Relaxed crystal structures

Na4Ti3O8 (F222), relaxed in r2SCAN:
{"group": "F222", "cell": {"a": 8.984, "b": 6.192, "c": 11.873}, "sites": [["Ti", "4a", 0, 0, 0], ["Ti", "8h", 0.25, 0.25, 0.1222], ["Na", "8g", 0, 0, 0.2673], ["Na", "8h", 0.25, 0.25, 0.6326], ["O", "8e", 0.2276, 0, 0], ["O", "16k", 0.0375, 0.2219, 0.1122], ["O", "8i", 0.25, 0.4545, 0.25]]}

PbTi2O5 (Ima2), relaxed in r2SCAN:
{"group": "Ima2", "cell": {"a": 3.865, "b": 13.941, "c": 7.688}, "sites": [["Ti", "4b", 0.25, 0.0832, 0.01], ["Ti", "4b", 0.25, 0.2383, 0.2678], ["Pb", "4b", 0.25, 0.8899, 0.5811], ["O", "4b", 0.25, 0.943, 0.0022], ["O", "4b", 0.25, 0.2334, 0.0083], ["O", "4b", 0.25, 0.1083, 0.2533], ["O", "4b", 0.25, 0.1053, 0.7558], ["O", "4b", 0.25, 0.7426, 0.2495]]}

Li2Ti2O5 (Imma), no spin, relaxed in r2SCAN:
{"group": "Imma", "cell": {"a": 3.861, "b": 8.023, "c": 13.17}, "sites": [["Ti", "4e", 0, 0.25, 0.1589], ["Ti", "4a", 0, 0, 0], ["Li", "8h", 0, 0.4916, 0.6558], ["O", "4b", 0, 0, 0.5], ["O", "4e", 0, 0.25, 0.0165], ["O", "4e", 0, 0.25, 0.3145], ["O", "8h", 0, 0.0093, 0.1492]]}
